Relaxed structures from a DFT study of the etch step (*Ge)2(*SiH)GeH + F(g) → (*Ge)2(*SiH)Ge• + HF(g) (F• taking H) on Si0.5Ge0.5(100)-(2×1), with one H on each dimer atom

They can include metastable forms, forms that only their symmetry keeps from distorting, and reference structures, such as a clean host or a free molecule. Many lattices were held, and may come from another functional. Learned potentials proposed many of the starting structures, and made any amorphous part.

A slab (1 F, 28 Ge, 24 H and 28 Si atoms, net moment 1 μB), relaxed in r2SCAN+rVV10 with the first 32 atoms held:
81
Lattice="11.0667 0 0 0 11.0667 0 0 0 25" pbc="T T F"
H 3.598 0.842 6.015
H 9.121 0.841 6.005
H 4.704 1.916 6.021
H 10.257 1.954 6.036
H 0.807 3.582 6.037
H 6.372 3.599 6.016
H 1.93 4.685 6.029
H 7.483 4.721 6.046
H 9.133 6.326 6.044
H 3.584 6.371 6
H 4.724 7.489 6.036
H 10.237 7.505 6.044
H 0.831 9.102 6.049
H 6.342 9.119 6.042
H 1.928 10.234 6.016
H 7.467 10.225 6.018
Ge 2.767 0 6.959
Ge 8.3 0 6.959
Si 0 2.767 6.959
Ge 5.533 2.767 6.959
Ge 2.767 5.533 6.959
Si 8.3 5.533 6.959
Si 0 8.3 6.959
Si 5.533 8.3 6.959
Si 1.383 1.383 8.343
Ge 6.917 1.383 8.343
Si 4.15 4.15 8.343
Ge 9.683 4.15 8.343
Si 1.383 6.917 8.343
Si 6.917 6.917 8.343
Ge 4.15 9.683 8.343
Ge 9.683 9.683 8.343
Si 2.724 2.808 9.673
Si 0.054 5.509 9.705
Ge 5.528 5.538 9.727
Ge 2.753 8.279 9.745
Si 8.255 8.301 9.687
Si 5.548 11.049 9.719
Ge 11.064 0.047 9.763
Ge 8.332 2.742 9.793
Ge 4.112 1.382 10.996
Ge 9.667 6.899 10.99
Si 1.367 4.121 11.136
Si 6.931 4.165 11.067
Si 1.397 9.707 11.063
Si 9.718 1.401 11.237
Ge 4.157 6.92 11.234
Ge 6.904 9.665 11.172
Ge 5.528 2.79 12.382
Si 8.257 5.555 12.363
Ge 11.053 8.328 12.366
Si 2.758 11.061 12.373
Si 0.045 2.756 12.587
Ge 2.723 5.485 12.623
Si 5.532 8.313 12.65
Ge 8.347 11.054 12.64
Ge 9.643 4.246 13.838
Si 4.075 9.777 13.844
Si 1.452 1.284 13.852
Ge 6.829 1.421 13.942
Si 6.979 6.851 13.856
Ge 1.285 6.986 13.933
Si 9.785 9.609 13.924
Ge 4.21 4.076 13.976
Si 4.987 0.45 15.122
Si 6.053 5.093 15.123
Si 10.522 6.056 15.142
Ge 8.795 7.787 15.132
Ge 2.264 8.871 15.134
Si 0.506 10.586 15.096
Ge 3.249 2.172 15.178
Ge 7.767 3.331 15.15
H 9.974 2.863 16.365
H 5.355 0.027 16.505
F 10.873 2.654 16.519
H 5.725 5.5 16.52
H 10.853 5.646 16.535
H 0.165 10.965 16.495
H 2.833 2.512 16.623
H 8.367 8.158 16.569
H 2.673 8.523 16.584

A slab (28 Ge, 23 H and 28 Si atoms, net moment 1 μB), relaxed in r2SCAN+rVV10 with the first 32 atoms held:
79
Lattice="11.0667 0 0 0 11.0667 0 0 0 25" pbc="T T F"
H 3.598 0.842 6.015
H 9.121 0.841 6.005
H 4.704 1.916 6.021
H 10.257 1.954 6.036
H 0.807 3.582 6.037
H 6.372 3.599 6.016
H 1.93 4.685 6.029
H 7.483 4.721 6.046
H 9.133 6.326 6.044
H 3.584 6.371 6
H 4.724 7.489 6.036
H 10.237 7.505 6.044
H 0.831 9.102 6.049
H 6.342 9.119 6.042
H 1.928 10.234 6.016
H 7.467 10.225 6.018
Ge 2.767 0 6.959
Ge 8.3 0 6.959
Si 0 2.767 6.959
Ge 5.533 2.767 6.959
Ge 2.767 5.533 6.959
Si 8.3 5.533 6.959
Si 0 8.3 6.959
Si 5.533 8.3 6.959
Si 1.383 1.383 8.343
Ge 6.917 1.383 8.343
Si 4.15 4.15 8.343
Ge 9.683 4.15 8.343
Si 1.383 6.917 8.343
Si 6.917 6.917 8.343
Ge 4.15 9.683 8.343
Ge 9.683 9.683 8.343
Si 2.724 2.809 9.675
Si 0.053 5.512 9.705
Ge 5.533 5.534 9.727
Ge 2.753 8.279 9.745
Si 8.255 8.3 9.689
Si 5.549 11.048 9.719
Ge 11.064 0.046 9.763
Ge 8.333 2.741 9.793
Ge 4.116 1.382 10.995
Ge 9.666 6.897 10.994
Si 1.367 4.126 11.135
Si 6.937 4.165 11.07
Si 1.396 9.703 11.062
Si 9.717 1.399 11.237
Ge 4.162 6.921 11.23
Ge 6.903 9.664 11.173
Ge 5.53 2.79 12.382
Si 8.268 5.546 12.373
Ge 11.051 8.327 12.37
Si 2.765 11.053 12.366
Si 0.042 2.76 12.582
Ge 2.724 5.492 12.62
Ge 8.343 11.054 12.642
Si 5.534 8.309 12.653
Si 1.457 1.284 13.829
Si 4.076 9.773 13.846
Ge 6.829 1.425 13.945
Ge 9.637 4.228 13.862
Si 6.984 6.846 13.86
Ge 1.284 6.986 13.936
Si 9.781 9.608 13.926
Ge 4.213 4.085 13.97
Si 4.987 0.449 15.119
Si 6.058 5.089 15.126
Si 10.524 6.049 15.145
Ge 8.797 7.783 15.138
Ge 2.261 8.876 15.137
Si 0.505 10.595 15.081
Ge 3.253 2.175 15.16
Ge 7.772 3.32 15.178
H 5.344 0.033 16.507
H 5.717 5.501 16.519
H 10.864 5.646 16.54
H 0.161 11.011 16.473
H 2.822 2.511 16.606
H 8.37 8.153 16.576
H 2.664 8.536 16.59
